Relaxed structures from a DFT study of a free-standing (011) film of 16 cation layers cut from monoclinic (P21/c) Hf0.5Zr0.5O2; Hf and Zr in alternate planes, bare

They can include metastable forms, forms that only their symmetry keeps from distorting, and reference structures, such as a clean host or a free molecule. Many lattices were held, and may come from another functional. Learned potentials proposed many of the starting structures, and made any amorphous part.

A film (16 Hf, 64 O and 16 Zr atoms), relaxed in r2SCAN+rVV10:
96
Lattice="5.1073 0 0 0.8419 7.3607 0 0 0 42.1" pbc="T T F"
O 3.428 0.093 6.993
O 0.808 2.783 7.143
O 1.643 6.334 7.293
Zr 2.129 4.32 7.527
Hf 1.774 0.896 7.638
O 4.044 4.784 8
O 2.97 2.497 8.261
Zr 5.046 6.536 8.596
O 0.176 1.042 9.084
Hf 4.701 3.05 9.089
O 1.15 4.583 9.233
O 2.472 0.003 9.376
O 3.53 3.757 10.644
O 5.729 6.481 10.841
Zr 1.318 0.629 10.965
O 0.714 2.7 10.973
Hf 1.77 4.646 11.282
O 3.109 1.2 11.832
O 2.915 6.199 11.909
Zr 4.237 2.792 12.468
O 5.306 4.74 12.754
Hf 4.674 6.776 12.77
O 0.283 0.913 12.897
O 2.481 3.687 13.031
O 2.673 0.051 14.348
O 4.883 2.823 14.53
Zr 1.342 4.329 14.63
O 5.814 6.384 14.656
Hf 0.925 0.951 14.929
O 3.112 4.878 15.514
O 2.077 2.517 15.562
Zr 4.239 6.474 16.156
O 4.463 1.066 16.424
Hf 3.823 3.096 16.463
O 5.391 4.59 16.576
O 1.632 0.001 16.711
O 2.666 3.729 18.028
O 4.883 6.507 18.214
Zr 0.503 0.65 18.304
O 4.967 2.703 18.339
Hf 0.921 4.635 18.609
O 2.269 1.199 19.194
O 2.076 6.197 19.242
Zr 3.396 2.793 19.841
O 4.46 4.747 20.103
Hf 3.821 6.778 20.145
O 4.547 0.911 20.259
O 1.63 3.683 20.391
O 1.824 0.051 21.71
O 4.04 2.829 21.896
Zr 0.503 4.332 21.985
O 4.966 6.385 22.02
Hf 5.186 0.956 22.29
O 1.233 2.519 22.925
O 2.27 4.881 22.874
Zr 3.396 6.475 23.523
O 3.618 1.068 23.784
Hf 2.98 3.101 23.826
O 4.547 4.595 23.941
O 0.787 0.002 24.072
O 1.825 3.737 25.392
O 4.04 6.512 25.579
Zr 4.769 0.656 25.666
O 4.124 2.707 25.698
Hf 5.187 4.635 25.975
O 1.432 1.203 26.546
O 1.233 6.202 26.607
Zr 2.552 2.799 27.203
O 3.615 4.749 27.466
Hf 2.985 6.785 27.494
O 3.707 0.922 27.622
O 0.78 3.676 27.754
O 0.979 0.064 29.063
O 3.2 2.832 29.258
Zr 4.759 4.338 29.359
O 4.124 6.396 29.363
Hf 4.345 0.964 29.662
O 1.441 4.881 30.194
O 0.392 2.527 30.301
Zr 2.543 6.473 30.834
O 2.768 1.085 31.148
Hf 2.161 3.126 31.175
O 3.71 4.621 31.312
O 5.871 7.339 31.444
O 1.009 3.785 32.741
O 3.182 6.518 32.89
Zr 3.893 0.725 33.041
O 3.305 2.743 33.044
Hf 4.381 4.595 33.489
O 0.547 1.24 33.813
O 5.403 6.303 34.11
Zr 1.711 2.883 34.532
Hf 2.2 6.793 34.565
O 2.714 4.819 34.835
O 2.665 0.945 35.01
O 5.144 3.637 35.107
